Relaxed structures: I4/mmm MoSi2(110) on R-3m TlBiS2(0001)

3 cells of MoSi2(110) on 4 of TlBiS2(0001), with [3-31] along [1-210]; the film is strained by +4.9% and +4.7% in the plane and −1.7% along its normal. The learned potential PET-MAD placed the film on the substrate, for up to three pairs of terminations. DFT then relaxed up to 6 Å on each side of the interface, with the rest of the substrate held and the rest of the film rigid, and the same atoms of each slab alone.

The interface (12 Bi, 18 Mo, 24 S, 36 Si and 12 Tl atoms), relaxed in r2SCAN+rVV10:
102
Lattice="-8.201 0 0 4.1005 -7.1023 0 0 0 48" pbc="T T F"
Tl -2.105 -3.583 6.529
Tl -4.155 -0.032 6.529
S -0.07 -4.772 8.37
S -4.048 -4.698 8.424
S -2.12 -1.221 8.37
S -6.098 -1.146 8.424
Bi -2.069 -5.924 9.957
Bi 2.037 -5.92 9.965
Bi -4.119 -2.373 9.957
Bi -0.014 -2.369 9.965
S 0.065 -7.059 11.549
S 1.984 -3.586 11.511
S -1.985 -3.508 11.549
S -0.066 -0.035 11.511
Tl -4.101 -4.735 13.645
Tl 0 -4.735 13.645
Tl -6.151 -1.184 13.645
Tl -2.05 -1.184 13.645
S -2.05 -5.919 15.751
S 2.05 -5.919 15.751
S -4.101 -2.367 15.751
S 0 -2.367 15.751
Bi -2.05 -3.551 17.321
Bi 2.05 -3.551 17.321
Bi -4.101 0 17.321
Bi 0 0 17.321
S -4.101 -4.735 18.89
S 0 -4.735 18.89
S -6.151 -1.184 18.89
S -2.05 -1.184 18.89
Tl -2.05 -5.919 20.996
Tl 2.05 -5.919 20.996
Tl -4.101 -2.367 20.996
Tl 0 -2.367 20.996
S -2.144 -3.623 23.138
S -6.121 -3.511 23.117
S -8.12 -0.025 23.119
S -4.067 -0.003 23.075
Bi -6.189 -1.222 24.598
Bi 0.036 -4.77 24.721
Bi -4.031 -4.709 24.67
Bi -2.053 -1.159 24.73
S 0.063 -2.347 26.138
S -2.052 -5.793 26.262
S -3.953 -2.465 26.276
S 1.81 -6.07 26.411
Tl -1.822 -3.489 27.933
Tl -4.323 -0.146 27.966
Si 1.582 -2.972 30.422
Si 0.317 -0.766 30.421
Si -2.57 -5.439 30.491
Si 0.356 -5.383 30.503
Si -3.858 -3.118 30.507
Mo -5.195 -0.682 30.541
Si -2.44 -0.635 30.517
Mo 2.993 -5.421 30.558
Mo -1.117 -3.062 30.555
Si -1.769 -6.628 32.66
Mo 0.941 -6.604 32.704
Si 3.666 -6.588 32.651
Si 2.325 -4.255 32.652
Mo -3.154 -4.242 32.707
Si -0.443 -4.219 32.67
Si -1.779 -1.894 32.671
Mo 0.946 -1.87 32.694
Si -4.533 -1.847 32.664
Si -2.485 -5.407 34.91
Si 0.274 -5.44 34.912
Mo 2.995 -5.422 34.905
Si -3.83 -3.076 34.911
Mo -1.104 -3.054 34.911
Si 1.619 -3.034 34.903
Mo -5.208 -0.688 34.91
Si -2.483 -0.666 34.911
Si 0.273 -0.708 34.904
Si -1.779 -6.639 37.135
Mo 0.946 -6.608 37.134
Si 3.665 -6.572 37.135
Si 2.321 -4.272 37.135
Mo -3.154 -4.241 37.134
Si -0.436 -4.204 37.135
Si -1.779 -1.904 37.135
Mo 0.946 -1.874 37.134
Si -4.536 -1.837 37.135
Mo 2.997 -5.423 39.321
Mo -1.104 -3.055 39.321
Mo -5.204 -0.688 39.321
Si -2.489 -5.391 39.366
Si 0.277 -5.449 39.364
Si -3.824 -3.082 39.364
Si 1.612 -3.023 39.366
Si -2.489 -0.656 39.366
Si 0.277 -0.715 39.364
Si -1.772 -6.627 41.535
Mo 0.948 -6.599 41.461
Si 3.67 -6.577 41.537
Si 2.329 -4.259 41.535
Mo -3.153 -4.232 41.461
Si -0.431 -4.209 41.537
Si -1.772 -1.892 41.535
Mo 0.948 -1.864 41.461
Si -4.531 -1.842 41.537

The strained slab of I4/mmm MoSi2(110) alone (18 Mo and 36 Si atoms), relaxed in r2SCAN+rVV10:
54
Lattice="-8.201 0 0 4.1005 -7.1023 0 0 0 25.6" pbc="T T F"
Si -2.544 -5.411 7.246
Si 0.336 -5.443 7.246
Si -3.764 -3.076 7.246
Si 1.556 -3.044 7.246
Si -2.544 -0.676 7.246
Si 0.336 -0.708 7.246
Mo 2.996 -5.428 7.332
Mo -1.104 -3.06 7.332
Mo -5.205 -0.693 7.332
Si -1.764 -6.638 9.428
Si 3.656 -6.584 9.429
Si 2.336 -4.271 9.428
Si -0.444 -4.217 9.429
Si -1.764 -1.903 9.428
Si -4.545 -1.849 9.429
Mo 0.946 -6.612 9.475
Mo -3.155 -4.244 9.475
Mo 0.946 -1.877 9.475
Si -2.48 -5.411 11.678
Si 0.271 -5.445 11.679
Mo 2.996 -5.427 11.678
Si -3.83 -3.077 11.679
Mo -1.105 -3.06 11.678
Si 1.621 -3.043 11.678
Mo -5.205 -0.692 11.678
Si -2.48 -0.676 11.678
Si 0.271 -0.71 11.679
Si -1.778 -6.644 13.903
Mo 0.947 -6.613 13.902
Si 3.666 -6.577 13.903
Si 2.322 -4.277 13.903
Mo -3.153 -4.246 13.902
Si -0.435 -4.209 13.903
Si -1.778 -1.909 13.903
Mo 0.947 -1.879 13.902
Si -4.535 -1.842 13.903
Si 0.278 -5.455 16.132
Si -2.488 -5.396 16.134
Mo 2.998 -5.428 16.088
Si -3.823 -3.087 16.132
Mo -1.103 -3.061 16.088
Si 1.613 -3.028 16.134
Mo -5.203 -0.693 16.088
Si -2.488 -0.661 16.134
Si 0.278 -0.72 16.132
Mo 0.949 -6.604 18.228
Mo -3.152 -4.237 18.228
Mo 0.949 -1.869 18.228
Si -1.771 -6.631 18.302
Si 3.671 -6.582 18.305
Si 2.329 -4.264 18.302
Si -0.43 -4.214 18.305
Si -1.771 -1.897 18.302
Si -4.53 -1.847 18.305
